Relaxed point defects in Sc3InS6 (R3)

Each is one defect in a periodic cell, named by the atoms that it adds and removes. Nearby atoms may have rearranged, and its site needn't be the most stable one. Unless it was free, the lattice is the bulk crystal's, which may come from another functional.

One Sc vacancy (In7S42Sc20, net moment 1 μB), relaxed in r2SCAN:
69
Lattice="3.2476 9.375 -5.8754 -6.4952 7.5 5.8754 9.7428 1.875 5.8754" pbc="T T T"
S 2.289 7.615 -4.163
S 2.15 11.121 -4.214
S 5.211 9.705 -3.709
S 4.669 10.873 -2.138
S 1.008 5.712 -1.241
S 0.964 9.194 -1.203
S 7.596 9.171 -1.153
S 1.326 13.017 -1.224
S 4.539 7.515 -1.104
Sc 0.006 11.145 -0.058
Sc 3.254 5.711 -0.035
Sc 6.577 11.145 0
Sc 12.851 11.259 0.114
In -0.018 7.547 0.525
In 6.445 7.435 0.687
In 3.107 13.255 0.807
S 5.5 12.939 1.634
S 2.173 3.991 1.66
S 5.194 5.493 1.742
S -1.278 5.588 1.702
S 8.787 7.341 1.716
S -1.087 9.552 1.733
S 5.407 9.575 1.669
S 2.003 11.147 1.669
S 8.459 11.181 1.708
S -0.9 13.005 1.696
S 2.065 15.285 1.721
S 2.262 7.355 1.752
Sc -0.066 3.68 2.848
Sc 6.492 3.716 3.009
Sc 3.235 9.339 3.026
Sc -3.282 9.354 3.013
Sc 9.846 9.389 3.016
Sc 6.476 14.99 3.037
Sc -0.053 14.913 3.209
Sc 3.206 5.6 3.433
Sc -0.008 11.221 3.398
Sc 6.469 11.213 3.441
Sc 3.253 16.864 3.436
Sc -3.259 5.576 3.462
Sc 9.727 5.597 3.455
S 7.498 1.978 4.628
S 4.437 3.688 4.624
S 7.448 5.51 4.598
S 4.237 7.596 4.646
S 1.2 9.335 4.637
S 7.677 9.307 4.571
S 4.233 11.095 4.648
S -2.268 11.167 4.595
S 1.05 13.163 4.639
S 7.483 13.24 4.636
S 4.45 14.945 4.594
S 0.964 5.309 4.659
S -2.28 7.6 4.691
S -5.278 9.317 4.684
S 7.503 16.78 4.68
Sc 0.006 7.439 5.824
Sc 6.486 7.503 5.855
Sc 3.247 13.109 5.89
In -3.195 9.51 6.39
In 6.419 3.783 6.452
In 3.241 9.344 6.487
In 6.505 14.973 6.493
S 5.407 5.828 7.594
S 1.959 7.387 7.552
S -0.929 9.231 7.552
S 5.547 9.214 7.603
S 2.206 11.398 7.596
S 5.213 13.029 7.588

One interstitial Cu atom (CuIn5S30Sc15), relaxed in r2SCAN with the lattice free:
51
Lattice="-6.4945 3.7452 -5.899 -0.0155 -11.2498 0.0082 -9.7947 -20.6422 5.9299" pbc="T T T"
Sc -6.502 -7.5 -5.874
In -6.488 0.007 -5.269
S -7.434 -5.747 -4.159
S -7.763 -1.938 -4.164
S -7.562 -9.18 -4.141
Sc -6.49 -3.765 -2.865
Sc -3.269 -9.377 -2.842
Sc -9.705 -9.377 -2.71
Sc -3.208 -1.853 -2.528
Sc -9.745 -13.139 -2.416
Sc -6.497 -7.486 -2.422
S -5.508 -13.122 -1.337
S -11.798 -20.647 -1.188
S -12.005 -16.8 -1.209
S -8.548 -15.027 -1.215
S -11.997 -13.258 -1.223
S -8.742 -11.162 -1.171
S -2.249 -11.145 -1.205
S -5.28 -9.363 -1.197
S -8.717 -7.618 -1.164
S -2.253 -7.601 -1.234
S -5.49 -5.461 -1.191
S -2.037 -3.724 -1.216
Sc -13.038 -22.523 0.006
Sc -9.805 -16.894 0.045
Sc -6.525 -11.206 0.039
Sc -3.239 -5.616 0.003
Cu -4.288 -13.164 0.521
In -3.234 -9.313 0.603
In -9.783 -20.626 0.697
In -6.653 -15.101 0.673
In -13.029 -15.02 0.652
S -14.097 -24.194 1.741
S -11.039 -22.605 1.719
S -13.944 -20.743 1.711
S -4.328 -18.524 1.746
S -4.229 -15.082 1.721
S -7.564 -12.948 1.734
S -14.318 -28.207 1.773
S -7.463 -20.766 1.778
S -10.855 -18.57 1.765
S -7.831 -17.024 1.769
S -10.71 -15.139 1.751
S -4.475 -11.307 1.767
Sc -9.787 -24.391 3.081
Sc -6.508 -18.774 3.101
Sc -6.566 -22.54 3.508
Sc -9.787 -16.901 3.499
S -8.782 -26.143 4.7
S -8.793 -22.631 4.697
S -8.553 -18.78 4.712

One In vacancy (In6S42Sc21, net moment 1 μB), relaxed in r2SCAN:
69
Lattice="3.2476 9.375 -5.8754 -6.4952 7.5 5.8754 9.7428 1.875 5.8754" pbc="T T T"
S 2.198 7.711 -4.164
S 5.26 9.316 -4.165
S 2.315 11.101 -4.154
Sc 3.251 9.357 -2.427
S 0.999 5.767 -1.201
S 4.482 7.474 -1.241
S 1.007 9.254 -1.215
S 7.367 9.261 -1.199
S 4.249 11.362 -1.205
S 1.236 13.135 -1.181
Sc 3.223 5.648 -0.002
Sc -0.009 11.246 -0.007
Sc 6.449 11.279 0.061
In 0.031 7.519 0.65
In 3.217 13.147 0.636
In 6.49 7.478 0.655
S 2.189 3.89 1.712
S -1.221 5.563 1.747
S 8.83 7.422 1.669
S -1.094 9.587 1.669
S 1.96 11.217 1.732
S 8.462 11.176 1.714
S -0.972 13.025 1.67
S 5.543 13.023 1.714
S 2.329 15.286 1.746
S 5.195 5.605 1.802
S 2.336 7.367 1.774
S 5.399 9.516 1.785
Sc -0.028 3.702 3.041
Sc 6.59 3.794 3.004
Sc -3.303 9.34 2.985
Sc 9.731 9.369 3.038
Sc -0.002 14.967 2.989
Sc 6.607 14.954 3.013
Sc 3.139 9.47 3.13
Sc 3.174 5.487 3.416
Sc 9.672 5.625 3.413
Sc -0.071 11.277 3.43
Sc -3.214 5.69 3.476
Sc 6.46 11.21 3.464
Sc 3.047 16.898 3.647
S 7.542 1.988 4.636
S 0.956 5.492 4.634
S 1.106 9.442 4.554
S 4.29 11.11 4.621
S 1.003 13.279 4.646
S 7.514 13.252 4.624
S 4.491 15.02 4.552
S 7.47 16.774 4.591
S 4.477 3.697 4.652
S 7.453 5.548 4.695
S -2.183 7.668 4.667
S 7.699 9.341 4.666
S -5.272 9.391 4.657
S -2.279 11.135 4.68
S 3.916 7.464 5.122
Sc 0.076 7.592 5.802
Sc -6.459 7.518 5.866
Sc 3.239 12.996 5.893
Sc 6.507 7.554 6.029
In 6.436 15.029 6.444
In 6.508 3.715 6.467
In -3.172 9.356 6.479
S 2.688 7.425 6.764
S -0.816 9.21 7.641
S 2.201 11.497 7.627
S 5.221 13.099 7.584
S 5.576 5.753 7.678
S 5.571 9.204 7.671
